Relaxed structures from a DFT study of O at the (11-24)[1-100] symmetric tilt grain boundary in hcp Ru

They can include metastable forms and reference structures, such as a clean host or a free molecule. Learned potentials proposed many of the starting structures, and made any amorphous part.

A periodic cell (ORu120), relaxed in r2SCAN with the first 20 atoms held:
121
Lattice="4.6836 -6.8859 0 4.6836 6.8859 0 0 0 25.7668" pbc="T T T"
Ru 4.286 -2.728 0
Ru 2.739 0.715 0
Ru 7.423 0.715 0
Ru 4.286 4.158 0
Ru 5.076 -5.179 1.162
Ru 1.949 -1.736 1.162
Ru 6.634 -1.736 1.162
Ru 5.076 1.707 1.162
Ru 4.274 -0.718 1.78
Ru 2.751 2.725 1.78
Ru 7.434 2.725 1.78
Ru 4.275 6.168 1.78
Ru 4.274 -0.718 23.987
Ru 2.751 2.725 23.987
Ru 7.434 2.725 23.987
Ru 4.275 6.168 23.987
Ru 5.076 -5.179 24.605
Ru 1.949 -1.736 24.605
Ru 6.634 -1.736 24.605
Ru 5.076 1.707 24.605
Ru 5.041 -3.046 2.608
Ru 1.982 0.397 2.606
Ru 6.666 0.393 2.609
Ru 5.04 3.838 2.609
Ru 4.255 -5.42 3.546
Ru 2.768 -1.979 3.548
Ru 7.452 -1.98 3.545
Ru 4.251 1.462 3.544
Ru 5.071 -0.911 4.319
Ru 1.95 2.53 4.319
Ru 6.634 2.532 4.32
Ru 5.07 5.972 4.319
Ru 4.296 -3.293 5.168
Ru 2.722 0.146 5.172
Ru 7.405 0.151 5.161
Ru 4.297 3.594 5.172
Ru 5.08 -5.66 5.988
Ru 1.941 -2.215 5.986
Ru 6.631 -2.219 5.984
Ru 5.073 1.234 5.98
Ru 4.288 -1.155 6.848
Ru 2.732 2.275 6.838
Ru 7.414 2.282 6.839
Ru 4.282 5.723 6.833
Ru 6.63 -0.097 7.644
Ru 5.067 -3.523 7.655
Ru 1.961 -0.095 7.673
Ru 5.057 3.345 7.674
Ru 4.306 -5.904 8.497
Ru 2.736 -2.472 8.522
Ru 7.404 -2.472 8.522
Ru 4.277 0.969 8.513
Ru 5.093 -1.401 9.32
Ru 1.913 2.049 9.289
Ru 6.603 2.056 9.283
Ru 5.085 5.497 9.281
Ru 7.477 -0.367 10.062
Ru 4.357 -3.776 10.194
Ru 4.294 3.12 10.242
Ru 2.691 -0.331 10.258
Ru 4.93 0.778 10.993
Ru 5.089 -6.144 11.056
Ru 6.612 -2.692 11.091
Ru 1.882 -2.63 11.066
Ru 4.235 -1.731 11.726
O 6.667 0.265 11.706
Ru 2.693 1.802 11.732
Ru 4.284 5.221 11.72
Ru 7.446 2.042 11.775
Ru 5.051 -4.174 12.881
Ru 1.937 -0.747 12.934
Ru 5.061 2.751 12.921
Ru 6.599 -0.894 13.244
Ru 4.285 -1.771 14.081
Ru 2.765 1.649 14.064
Ru 7.431 1.621 14.089
Ru 4.272 5.127 14.075
Ru 5.092 -6.233 14.691
Ru 1.935 -2.803 14.713
Ru 5.08 0.652 14.742
Ru 6.633 -2.864 14.79
Ru 4.312 -3.904 15.535
Ru 2.705 -0.463 15.547
Ru 4.327 2.993 15.544
Ru 7.409 -0.478 15.636
Ru 5.103 -1.5 16.49
Ru 1.922 1.917 16.484
Ru 6.608 1.938 16.482
Ru 5.115 5.387 16.473
Ru 4.308 -6.006 17.261
Ru 2.736 -2.573 17.256
Ru 7.417 -2.585 17.282
Ru 4.294 0.879 17.259
Ru 5.07 -3.618 18.109
Ru 1.963 -0.18 18.107
Ru 6.64 -0.182 18.123
Ru 5.071 3.27 18.108
Ru 4.288 -1.242 18.927
Ru 2.739 2.196 18.93
Ru 7.424 2.199 18.925
Ru 4.293 5.644 18.924
Ru 5.084 -5.726 19.787
Ru 1.948 -2.284 19.785
Ru 6.631 -2.285 19.789
Ru 5.08 1.165 19.789
Ru 4.303 -3.351 20.601
Ru 2.727 0.092 20.602
Ru 7.412 0.093 20.605
Ru 4.302 3.537 20.603
Ru 5.075 -0.955 21.45
Ru 6.638 2.488 21.449
Ru 5.076 5.929 21.449
Ru 1.954 2.487 21.451
Ru 4.256 -5.461 22.224
Ru 2.772 -2.018 22.221
Ru 7.456 -2.017 22.224
Ru 4.255 1.425 22.224
Ru 5.046 -3.063 23.161
Ru 1.981 0.38 23.165
Ru 6.664 0.38 23.163
Ru 5.047 3.822 23.161

A periodic cell (ORu120), relaxed in r2SCAN with the first 20 atoms held:
121
Lattice="4.6836 -6.8859 0 4.6836 6.8859 0 0 0 25.7668" pbc="T T T"
Ru 4.286 -2.728 0
Ru 2.739 0.715 0
Ru 7.423 0.715 0
Ru 4.286 4.158 0
Ru 5.076 -5.179 1.162
Ru 1.949 -1.736 1.162
Ru 6.634 -1.736 1.162
Ru 5.076 1.707 1.162
Ru 4.274 -0.718 1.78
Ru 2.751 2.725 1.78
Ru 7.434 2.725 1.78
Ru 4.275 6.168 1.78
Ru 4.274 -0.718 23.987
Ru 2.751 2.725 23.987
Ru 7.434 2.725 23.987
Ru 4.275 6.168 23.987
Ru 5.076 -5.179 24.605
Ru 1.949 -1.736 24.605
Ru 6.634 -1.736 24.605
Ru 5.076 1.707 24.605
Ru 5.033 -3.051 2.611
Ru 1.975 0.389 2.613
Ru 6.658 0.388 2.611
Ru 5.036 3.833 2.613
Ru 4.241 -5.432 3.549
Ru 2.756 -1.991 3.55
Ru 4.24 1.454 3.549
Ru 7.442 -1.99 3.552
Ru 5.054 -0.922 4.324
Ru 1.93 2.522 4.314
Ru 6.615 2.516 4.324
Ru 5.053 5.961 4.323
Ru 4.277 -3.314 5.178
Ru 2.699 0.137 5.175
Ru 7.383 0.134 5.17
Ru 4.278 3.568 5.173
Ru 5.055 -5.687 5.995
Ru 1.916 -2.23 5.992
Ru 6.601 -2.238 5.995
Ru 5.051 1.197 5.996
Ru 2.711 2.256 6.839
Ru 7.373 2.265 6.846
Ru 4.245 -1.192 6.859
Ru 4.264 5.696 6.861
Ru 5.03 -3.55 7.667
Ru 1.915 -0.131 7.695
Ru 6.609 -0.111 7.682
Ru 5.03 3.337 7.679
Ru 4.199 -5.996 8.427
Ru 2.672 -2.491 8.548
Ru 7.38 -2.476 8.523
Ru 4.238 0.919 8.519
Ru 5.063 -1.422 9.311
Ru 1.999 2.045 9.267
Ru 6.548 2 9.308
Ru 5.043 5.396 9.371
O 5.025 -5.441 10.102
Ru 4.159 -3.706 10.243
Ru 4.264 3.013 10.219
Ru 2.621 -0.367 10.325
Ru 7.362 -0.388 10.304
Ru 1.893 -2.726 11.121
Ru 6.548 -2.741 11.094
Ru 5.047 0.698 11.074
Ru 4.256 -1.687 11.73
Ru 4.944 -6.396 11.79
Ru 2.685 1.742 11.774
Ru 7.276 1.761 11.756
Ru 4.147 4.989 11.76
Ru 6.612 -0.729 12.898
Ru 5.048 2.685 12.862
Ru 5.107 -4.077 12.98
Ru 2.031 -0.807 13.004
Ru 4.36 -1.706 14.084
Ru 2.8 1.691 14.093
Ru 7.504 1.687 14.072
Ru 4.352 5.154 14.066
Ru 5.141 -6.204 14.655
Ru 1.986 -2.775 14.708
Ru 6.675 -2.758 14.696
Ru 5.141 0.7 14.699
Ru 4.378 -3.849 15.544
Ru 7.438 -0.423 15.534
Ru 4.374 3.04 15.529
Ru 2.759 -0.427 15.56
Ru 5.162 -1.467 16.478
Ru 1.962 1.975 16.471
Ru 6.646 1.967 16.456
Ru 5.157 5.423 16.47
Ru 4.337 -5.971 17.241
Ru 2.773 -2.538 17.247
Ru 4.338 0.915 17.248
Ru 7.461 -2.533 17.252
Ru 5.105 -3.59 18.095
Ru 1.998 -0.144 18.098
Ru 6.685 -0.146 18.093
Ru 5.108 3.301 18.095
Ru 4.322 -1.211 18.916
Ru 2.769 2.229 18.913
Ru 7.453 2.229 18.911
Ru 4.322 5.674 18.914
Ru 5.107 -5.703 19.776
Ru 1.976 -2.262 19.773
Ru 6.659 -2.257 19.774
Ru 5.108 1.183 19.776
Ru 4.324 -3.329 20.594
Ru 2.748 0.115 20.594
Ru 7.432 0.113 20.592
Ru 4.324 3.557 20.593
Ru 5.092 -0.943 21.441
Ru 1.972 2.504 21.442
Ru 6.656 2.504 21.44
Ru 5.092 5.944 21.443
Ru 4.269 -5.447 22.217
Ru 2.784 -2.002 22.218
Ru 7.468 -2.003 22.218
Ru 4.269 1.439 22.217
Ru 5.052 -3.058 23.156
Ru 1.988 0.386 23.157
Ru 6.672 0.387 23.158
Ru 5.052 3.828 23.156

A periodic cell (ORu120), relaxed in r2SCAN with the first 20 atoms held:
121
Lattice="4.6836 -6.8859 0 4.6836 6.8859 0 0 0 25.7668" pbc="T T T"
Ru 4.286 -2.728 0
Ru 2.739 0.715 0
Ru 7.423 0.715 0
Ru 4.286 4.158 0
Ru 5.076 -5.179 1.162
Ru 1.949 -1.736 1.162
Ru 6.634 -1.736 1.162
Ru 5.076 1.707 1.162
Ru 4.274 -0.718 1.78
Ru 2.751 2.725 1.78
Ru 7.434 2.725 1.78
Ru 4.275 6.168 1.78
Ru 4.274 -0.718 23.987
Ru 2.751 2.725 23.987
Ru 7.434 2.725 23.987
Ru 4.275 6.168 23.987
Ru 5.076 -5.179 24.605
Ru 1.949 -1.736 24.605
Ru 6.634 -1.736 24.605
Ru 5.076 1.707 24.605
Ru 5.054 -3.059 2.613
Ru 1.991 0.386 2.61
Ru 6.675 0.384 2.613
Ru 5.054 3.826 2.61
Ru 4.274 -5.447 3.548
Ru 2.791 -2.003 3.547
Ru 4.272 1.439 3.549
Ru 7.472 -2.002 3.552
Ru 5.1 -0.941 4.318
Ru 1.978 2.504 4.324
Ru 6.661 2.505 4.323
Ru 5.1 5.944 4.322
Ru 4.33 -3.328 5.176
Ru 2.76 0.107 5.169
Ru 7.44 0.112 5.171
Ru 4.333 3.558 5.169
Ru 5.116 -5.698 5.985
Ru 1.984 -2.267 5.99
Ru 6.672 -2.264 6.01
Ru 5.118 1.182 5.987
Ru 7.471 2.226 6.849
Ru 4.327 5.673 6.839
Ru 4.339 -1.214 6.859
Ru 2.783 2.231 6.851
Ru 5.118 -3.61 7.686
Ru 2.017 -0.137 7.659
Ru 6.686 -0.14 7.664
Ru 5.113 3.297 7.678
Ru 4.344 -5.984 8.54
Ru 7.497 -2.581 8.508
Ru 2.8 -2.546 8.502
Ru 4.354 0.922 8.516
Ru 5.122 -1.465 9.315
Ru 1.981 1.907 9.309
Ru 6.684 1.979 9.321
Ru 5.183 5.405 9.258
Ru 2.778 -0.481 10.166
Ru 4.357 -3.839 10.252
O 6.717 -2.203 10.316
Ru 7.521 -0.381 10.259
Ru 4.401 3.03 10.262
Ru 2.011 -2.794 11.046
Ru 5.151 -6.125 11.1
Ru 5.16 0.666 11.105
Ru 2.867 1.511 11.658
Ru 7.466 1.706 11.732
Ru 4.603 5.291 11.698
Ru 4.33 -1.708 11.762
Ru 7.284 -2.958 12.279
Ru 2.049 -0.723 12.835
Ru 5.017 2.753 12.906
Ru 5.021 -4.171 12.957
Ru 6.56 -0.588 12.99
Ru 2.626 1.827 14.004
Ru 4.191 5.171 14.048
Ru 4.216 -1.722 14.092
Ru 7.356 1.764 14.07
Ru 5.032 -6.173 14.704
Ru 1.872 -2.718 14.701
Ru 5.018 0.725 14.705
Ru 6.532 -2.71 14.755
Ru 2.647 -0.367 15.537
Ru 4.246 3.06 15.548
Ru 4.248 -3.82 15.567
Ru 7.317 -0.353 15.561
Ru 5.048 5.443 16.445
Ru 5.041 -1.416 16.486
Ru 1.866 2.009 16.458
Ru 6.537 2.015 16.469
Ru 4.247 -5.954 17.241
Ru 2.675 -2.497 17.239
Ru 4.231 0.946 17.25
Ru 7.362 -2.501 17.254
Ru 5.019 -3.563 18.096
Ru 1.907 -0.119 18.092
Ru 6.595 -0.115 18.101
Ru 5.013 3.326 18.092
Ru 4.246 -1.189 18.922
Ru 2.691 2.257 18.916
Ru 7.38 2.257 18.914
Ru 4.251 5.701 18.916
Ru 5.042 -5.683 19.768
Ru 1.91 -2.239 19.774
Ru 6.594 -2.24 19.776
Ru 5.042 1.211 19.771
Ru 4.271 -3.312 20.591
Ru 2.694 0.133 20.594
Ru 7.379 0.131 20.596
Ru 4.271 3.576 20.594
Ru 5.05 -0.923 21.445
Ru 1.929 2.517 21.444
Ru 6.614 2.515 21.438
Ru 5.05 5.962 21.442
Ru 4.238 -5.432 22.217
Ru 2.752 -1.99 22.218
Ru 7.436 -1.99 22.218
Ru 4.238 1.453 22.218
Ru 5.035 -3.052 23.154
Ru 1.973 0.39 23.155
Ru 6.656 0.389 23.156
Ru 5.035 3.835 23.156

A periodic cell (ORu120), relaxed in r2SCAN with the first 20 atoms held:
121
Lattice="4.6836 -6.8859 0 4.6836 6.8859 0 0 0 25.7668" pbc="T T T"
Ru 4.286 -2.728 0
Ru 2.739 0.715 0
Ru 7.423 0.715 0
Ru 4.286 4.158 0
Ru 5.076 -5.179 1.162
Ru 1.949 -1.736 1.162
Ru 6.634 -1.736 1.162
Ru 5.076 1.707 1.162
Ru 4.274 -0.718 1.78
Ru 2.751 2.725 1.78
Ru 7.434 2.725 1.78
Ru 4.275 6.168 1.78
Ru 4.274 -0.718 23.987
Ru 2.751 2.725 23.987
Ru 7.434 2.725 23.987
Ru 4.275 6.168 23.987
Ru 5.076 -5.179 24.605
Ru 1.949 -1.736 24.605
Ru 6.634 -1.736 24.605
Ru 5.076 1.707 24.605
Ru 5.03 -3.055 2.608
Ru 1.969 0.383 2.615
Ru 6.652 0.385 2.61
Ru 5.032 3.83 2.61
Ru 4.23 -5.443 3.545
Ru 2.747 -1.999 3.546
Ru 7.428 -2 3.547
Ru 4.229 1.445 3.544
Ru 5.042 -0.941 4.33
Ru 1.919 2.499 4.329
Ru 6.6 2.501 4.319
Ru 5.043 5.948 4.322
Ru 4.258 -3.329 5.172
Ru 2.684 0.117 5.175
Ru 7.366 0.116 5.169
Ru 4.257 3.557 5.173
Ru 5.032 -5.701 5.989
Ru 1.902 -2.261 6
Ru 6.577 -2.266 5.991
Ru 5.03 1.184 5.99
Ru 4.231 -1.211 6.849
Ru 7.363 2.231 6.826
Ru 4.231 5.675 6.843
Ru 2.68 2.231 6.853
Ru 4.993 -3.586 7.668
Ru 1.866 -0.145 7.67
Ru 6.572 -0.149 7.681
Ru 4.997 3.31 7.67
Ru 4.21 -5.959 8.467
Ru 2.667 -2.512 8.546
Ru 7.354 -2.518 8.518
Ru 4.222 0.89 8.508
Ru 5.037 -1.46 9.321
Ru 1.793 2.003 9.279
Ru 6.523 1.97 9.251
Ru 5.016 5.356 9.319
Ru 4.194 -3.843 10.171
Ru 7.343 -0.384 10.249
Ru 4.28 2.962 10.167
Ru 2.626 -0.403 10.256
O 1.175 0.835 10.862
Ru 1.826 -2.685 11.118
Ru 6.488 -2.748 11.087
Ru 5.039 0.668 11.063
Ru 4.212 -1.759 11.71
Ru 2.684 1.767 11.743
Ru 7.188 1.843 11.665
Ru 4.087 4.899 11.676
Ru 4.423 -6.452 12.318
Ru 6.725 -0.662 12.893
Ru 5.102 2.738 12.919
Ru 5.125 -4.011 12.988
Ru 2.051 -0.767 13.024
Ru 4.438 5.26 14.007
Ru 4.388 -1.677 14.065
Ru 2.852 1.736 14.065
Ru 7.529 1.737 14.05
Ru 2.028 -2.726 14.729
Ru 6.719 -2.722 14.697
Ru 5.173 0.726 14.707
Ru 0.522 0.733 14.769
Ru 7.493 -0.383 15.549
Ru 4.407 3.071 15.542
Ru 4.414 -3.8 15.561
Ru 2.81 -0.37 15.577
Ru 5.193 -1.43 16.471
Ru 2.016 2.025 16.472
Ru 6.684 1.998 16.452
Ru 5.18 5.455 16.47
Ru 7.5 -2.5 17.247
Ru 4.374 0.946 17.245
Ru 4.369 -5.944 17.256
Ru 2.802 -2.512 17.251
Ru 5.138 -3.557 18.1
Ru 2.025 -0.119 18.098
Ru 6.716 -0.118 18.096
Ru 5.137 3.325 18.097
Ru 4.348 -1.184 18.917
Ru 2.795 2.254 18.922
Ru 7.476 2.258 18.92
Ru 4.349 5.7 18.92
Ru 5.13 -5.681 19.78
Ru 1.998 -2.24 19.772
Ru 6.683 -2.233 19.771
Ru 5.131 1.204 19.776
Ru 4.343 -3.311 20.597
Ru 2.766 0.13 20.591
Ru 7.449 0.132 20.595
Ru 4.343 3.575 20.597
Ru 5.106 -0.929 21.441
Ru 1.986 2.521 21.446
Ru 6.669 2.52 21.443
Ru 5.107 5.96 21.447
Ru 4.281 -5.434 22.217
Ru 2.795 -1.99 22.219
Ru 7.478 -1.99 22.219
Ru 4.28 1.451 22.218
Ru 5.058 -3.054 23.157
Ru 1.996 0.392 23.156
Ru 6.678 0.392 23.157
Ru 5.055 3.832 23.155

A periodic cell (ORu120), relaxed in r2SCAN with the first 20 atoms held:
121
Lattice="4.6836 -6.8859 0 4.6836 6.8859 0 0 0 25.7668" pbc="T T T"
Ru 4.286 -2.728 0
Ru 2.739 0.715 0
Ru 7.423 0.715 0
Ru 4.286 4.158 0
Ru 5.076 -5.179 1.162
Ru 1.949 -1.736 1.162
Ru 6.634 -1.736 1.162
Ru 5.076 1.707 1.162
Ru 4.274 -0.718 1.78
Ru 2.751 2.725 1.78
Ru 7.434 2.725 1.78
Ru 4.275 6.168 1.78
Ru 4.274 -0.718 23.987
Ru 2.751 2.725 23.987
Ru 7.434 2.725 23.987
Ru 4.275 6.168 23.987
Ru 5.076 -5.179 24.605
Ru 1.949 -1.736 24.605
Ru 6.634 -1.736 24.605
Ru 5.076 1.707 24.605
Ru 5.05 -3.059 2.609
Ru 1.987 0.385 2.609
Ru 6.671 0.385 2.604
Ru 5.049 3.828 2.608
Ru 4.264 -5.442 3.54
Ru 2.783 -2.002 3.541
Ru 7.464 -2.006 3.546
Ru 4.268 1.439 3.546
Ru 5.091 -0.947 4.323
Ru 1.966 2.497 4.318
Ru 6.65 2.501 4.322
Ru 5.088 5.945 4.315
Ru 4.32 -3.334 5.168
Ru 2.747 0.109 5.166
Ru 7.43 0.107 5.167
Ru 4.321 3.557 5.164
Ru 5.105 -5.713 5.98
Ru 1.964 -2.266 5.983
Ru 6.655 -2.264 5.99
Ru 5.1 1.179 5.985
Ru 4.317 -1.216 6.845
Ru 2.76 2.225 6.84
Ru 7.448 2.224 6.838
Ru 4.318 5.663 6.839
Ru 6.66 -0.16 7.638
Ru 5.105 -3.589 7.669
Ru 1.992 -0.166 7.655
Ru 5.093 3.287 7.674
Ru 4.369 -5.968 8.49
Ru 2.772 -2.552 8.511
Ru 7.447 -2.548 8.51
Ru 4.314 0.906 8.503
Ru 5.135 -1.47 9.295
Ru 1.974 1.949 9.301
Ru 6.63 1.98 9.289
Ru 5.152 5.405 9.275
Ru 7.468 -0.309 10.034
Ru 4.352 -3.863 10.232
Ru 2.737 -0.445 10.21
Ru 4.366 3.011 10.25
Ru 2.002 -2.798 11.045
Ru 5.146 -6.188 11.098
Ru 6.555 -3.057 11.09
Ru 5.144 0.678 11.058
Ru 4.304 -1.741 11.727
O 7.284 -1.402 11.663
Ru 2.824 1.609 11.733
Ru 7.439 1.688 11.698
Ru 4.54 5.169 11.778
Ru 5.011 -4.193 12.93
Ru 1.98 -0.737 12.872
Ru 5.107 2.714 12.856
Ru 6.521 -0.512 13.213
Ru 4.253 -1.703 14.077
Ru 2.675 1.774 14.055
Ru 7.366 1.766 14.071
Ru 4.22 5.214 14.093
Ru 5.053 -6.152 14.713
Ru 1.902 -2.715 14.709
Ru 6.586 -2.704 14.732
Ru 4.981 0.759 14.765
Ru 4.274 -3.813 15.544
Ru 2.664 -0.367 15.521
Ru 4.269 3.088 15.536
Ru 7.353 -0.352 15.627
Ru 5.063 -1.421 16.478
Ru 1.884 2.018 16.479
Ru 6.563 2.027 16.482
Ru 5.071 5.46 16.466
Ru 4.269 -5.932 17.259
Ru 2.697 -2.491 17.253
Ru 7.376 -2.496 17.257
Ru 4.25 0.95 17.27
Ru 5.034 -3.548 18.101
Ru 1.927 -0.109 18.102
Ru 6.605 -0.112 18.115
Ru 5.03 3.336 18.097
Ru 4.261 -1.181 18.925
Ru 2.706 2.262 18.926
Ru 7.393 2.264 18.924
Ru 4.262 5.704 18.919
Ru 5.057 -5.678 19.78
Ru 1.922 -2.232 19.78
Ru 6.606 -2.233 19.785
Ru 5.054 1.217 19.785
Ru 4.284 -3.307 20.598
Ru 2.704 0.136 20.599
Ru 7.39 0.138 20.604
Ru 4.282 3.58 20.598
Ru 5.058 -0.92 21.449
Ru 1.937 2.52 21.449
Ru 6.621 2.52 21.446
Ru 5.057 5.964 21.446
Ru 4.244 -5.43 22.222
Ru 2.758 -1.99 22.218
Ru 7.442 -1.989 22.221
Ru 4.242 1.454 22.222
Ru 5.037 -3.051 23.158
Ru 1.977 0.392 23.161
Ru 6.66 0.391 23.16
Ru 5.038 3.835 23.159

A periodic cell (ORu120), relaxed in r2SCAN with the first 20 atoms held:
121
Lattice="4.6836 -6.8859 0 4.6836 6.8859 0 0 0 25.7668" pbc="T T T"
Ru 4.286 -2.728 0
Ru 2.739 0.715 0
Ru 7.423 0.715 0
Ru 4.286 4.158 0
Ru 5.076 -5.179 1.162
Ru 1.949 -1.736 1.162
Ru 6.634 -1.736 1.162
Ru 5.076 1.707 1.162
Ru 4.274 -0.718 1.78
Ru 2.751 2.725 1.78
Ru 7.434 2.725 1.78
Ru 4.275 6.168 1.78
Ru 4.274 -0.718 23.987
Ru 2.751 2.725 23.987
Ru 7.434 2.725 23.987
Ru 4.275 6.168 23.987
Ru 5.076 -5.179 24.605
Ru 1.949 -1.736 24.605
Ru 6.634 -1.736 24.605
Ru 5.076 1.707 24.605
Ru 5.038 -3.052 2.611
Ru 1.977 0.389 2.612
Ru 6.661 0.39 2.612
Ru 5.039 3.833 2.612
Ru 4.246 -5.436 3.551
Ru 2.761 -1.993 3.552
Ru 7.444 -1.993 3.552
Ru 4.247 1.451 3.551
Ru 5.061 -0.927 4.328
Ru 1.941 2.512 4.329
Ru 6.625 2.515 4.326
Ru 5.061 5.959 4.326
Ru 4.285 -3.313 5.179
Ru 2.711 0.13 5.176
Ru 7.394 0.13 5.178
Ru 4.287 3.573 5.177
Ru 5.061 -5.682 5.995
Ru 1.929 -2.242 5.996
Ru 6.611 -2.241 5.996
Ru 5.061 1.198 5.998
Ru 4.27 -1.192 6.86
Ru 2.717 2.255 6.853
Ru 7.398 2.253 6.857
Ru 4.27 5.695 6.858
Ru 5.04 -3.565 7.678
Ru 1.933 -0.12 7.673
Ru 6.617 -0.12 7.677
Ru 5.043 3.323 7.673
Ru 4.266 -5.947 8.516
Ru 2.704 -2.502 8.532
Ru 7.389 -2.502 8.526
Ru 4.272 0.934 8.525
Ru 5.08 -1.444 9.316
Ru 1.886 2.007 9.296
Ru 6.572 2.01 9.306
Ru 5.082 5.446 9.304
Ru 4.291 -3.83 10.239
Ru 2.669 -0.367 10.217
Ru 7.358 -0.37 10.25
Ru 4.294 3.053 10.219
Ru 5.05 -6.161 11.068
Ru 1.904 -2.726 11.099
Ru 6.585 -2.713 11.07
Ru 5.067 0.708 11.066
Ru 4.234 -1.717 11.701
Ru 7.378 1.745 11.709
Ru 2.697 1.777 11.695
Ru 4.242 5.16 11.684
Ru 1.928 -0.553 12.765
Ru 5.039 2.688 12.821
Ru 5.094 -4.14 12.871
Ru 6.688 -0.734 12.905
Ru 2.273 -2.733 13.894
Ru 4.489 -1.597 14.037
Ru 7.51 1.615 14.031
Ru 2.755 1.728 14.042
Ru 4.359 5.216 13.997
Ru 5.142 -6.173 14.662
Ru 6.681 -2.748 14.693
Ru 5.144 0.75 14.661
Ru 4.353 -3.812 15.451
Ru 2.752 -0.43 15.478
Ru 4.262 3.071 15.519
Ru 7.44 -0.421 15.554
O 6.188 3.798 15.658
Ru 1.957 1.987 16.448
Ru 5.144 -1.454 16.473
Ru 6.681 1.936 16.47
Ru 5.127 5.448 16.486
Ru 4.309 -5.957 17.231
Ru 4.31 0.903 17.232
Ru 2.767 -2.525 17.259
Ru 7.423 -2.524 17.262
Ru 5.083 -3.576 18.078
Ru 1.992 -0.126 18.075
Ru 6.667 -0.13 18.087
Ru 5.074 3.296 18.123
Ru 4.311 -1.202 18.913
Ru 2.756 2.237 18.91
Ru 7.443 2.23 18.936
Ru 4.304 5.688 18.914
Ru 5.099 -5.697 19.769
Ru 6.642 -2.259 19.779
Ru 1.969 -2.247 19.77
Ru 5.094 1.189 19.773
Ru 4.316 -3.328 20.59
Ru 2.738 0.118 20.586
Ru 7.421 0.118 20.592
Ru 4.314 3.559 20.595
Ru 5.085 -0.942 21.443
Ru 1.964 2.504 21.434
Ru 6.646 2.507 21.446
Ru 5.085 5.941 21.433
Ru 4.265 -5.443 22.217
Ru 2.78 -2 22.216
Ru 7.462 -2.004 22.218
Ru 4.263 1.441 22.217
Ru 5.049 -3.054 23.156
Ru 1.986 0.388 23.156
Ru 6.669 0.389 23.157
Ru 5.048 3.828 23.154

A periodic cell (ORu120), relaxed in r2SCAN with the first 20 atoms held:
121
Lattice="4.6836 -6.8859 0 4.6836 6.8859 0 0 0 25.7668" pbc="T T T"
Ru 4.286 -2.728 0
Ru 2.739 0.715 0
Ru 7.423 0.715 0
Ru 4.286 4.158 0
Ru 5.076 -5.179 1.162
Ru 1.949 -1.736 1.162
Ru 6.634 -1.736 1.162
Ru 5.076 1.707 1.162
Ru 4.274 -0.718 1.78
Ru 2.751 2.725 1.78
Ru 7.434 2.725 1.78
Ru 4.275 6.168 1.78
Ru 4.274 -0.718 23.987
Ru 2.751 2.725 23.987
Ru 7.434 2.725 23.987
Ru 4.275 6.168 23.987
Ru 5.076 -5.179 24.605
Ru 1.949 -1.736 24.605
Ru 6.634 -1.736 24.605
Ru 5.076 1.707 24.605
Ru 5.048 -3.055 2.613
Ru 1.986 0.387 2.608
Ru 6.668 0.389 2.61
Ru 5.044 3.834 2.608
Ru 7.465 -1.994 3.544
Ru 4.262 -5.435 3.556
Ru 2.777 -1.995 3.552
Ru 4.26 1.455 3.55
Ru 5.07 -0.931 4.33
Ru 1.961 2.512 4.327
Ru 6.637 2.51 4.336
Ru 5.086 5.948 4.321
Ru 4.307 -3.319 5.181
Ru 2.735 0.123 5.186
Ru 7.414 0.126 5.176
Ru 4.311 3.562 5.181
Ru 6.614 -2.259 5.942
Ru 5.095 -5.683 6.005
Ru 1.958 -2.258 5.996
Ru 5.077 1.194 6.005
Ru 4.353 5.721 6.816
Ru 4.297 -1.201 6.885
Ru 2.748 2.247 6.86
Ru 7.438 2.249 6.867
Ru 5.081 -3.573 7.687
Ru 1.985 -0.139 7.692
Ru 6.625 -0.078 7.674
Ru 5.087 3.317 7.69
Ru 7.427 -2.338 8.306
Ru 4.297 -5.968 8.551
Ru 2.754 -2.538 8.554
Ru 4.318 0.919 8.551
Ru 6.632 1.964 9.32
Ru 5.136 5.407 9.312
Ru 5.147 -1.455 9.353
Ru 1.851 1.813 9.367
O 2.698 3.494 9.908
Ru 4.371 -3.854 10.296
Ru 2.716 -0.456 10.261
Ru 7.401 -0.431 10.275
Ru 4.5 2.954 10.387
Ru 1.952 -2.75 11.128
Ru 5.139 0.647 11.132
Ru 5.097 -6.207 11.155
Ru 6.574 -2.762 11.566
Ru 7.444 1.695 11.736
Ru 4.341 5.178 11.75
Ru 4.272 -1.732 11.773
Ru 2.787 1.614 11.784
Ru 5.016 -4.242 12.946
Ru 1.941 -0.752 12.892
Ru 5.107 2.694 12.945
Ru 6.609 -0.648 12.963
Ru 4.252 -1.728 14.09
Ru 2.718 1.713 14.085
Ru 7.391 1.751 14.079
Ru 4.261 5.153 14.075
Ru 6.6 -2.744 14.626
Ru 5.072 -6.198 14.71
Ru 1.913 -2.737 14.699
Ru 5.069 0.694 14.708
Ru 4.305 -3.853 15.548
Ru 2.682 -0.401 15.533
Ru 7.366 -0.4 15.535
Ru 4.303 3.037 15.535
Ru 5.1 -1.466 16.469
Ru 1.894 1.988 16.471
Ru 6.58 1.985 16.476
Ru 5.093 5.423 16.468
Ru 4.278 -5.97 17.247
Ru 2.715 -2.523 17.246
Ru 7.398 -2.521 17.236
Ru 4.278 0.918 17.252
Ru 5.052 -3.579 18.098
Ru 1.944 -0.135 18.095
Ru 6.629 -0.138 18.092
Ru 5.05 3.305 18.094
Ru 4.278 -1.208 18.911
Ru 2.724 2.237 18.912
Ru 7.408 2.239 18.917
Ru 4.277 5.678 18.913
Ru 5.068 -5.698 19.774
Ru 1.938 -2.253 19.776
Ru 6.622 -2.254 19.773
Ru 5.07 1.189 19.775
Ru 4.294 -3.324 20.594
Ru 2.717 0.119 20.592
Ru 7.4 0.118 20.591
Ru 4.293 3.56 20.592
Ru 5.067 -0.937 21.441
Ru 1.947 2.506 21.442
Ru 6.63 2.505 21.442
Ru 5.066 5.949 21.441
Ru 4.25 -5.444 22.216
Ru 2.766 -2.001 22.217
Ru 7.449 -2.001 22.216
Ru 4.25 1.442 22.217
Ru 5.043 -3.056 23.156
Ru 1.979 0.387 23.157
Ru 6.663 0.387 23.157
Ru 5.042 3.831 23.157
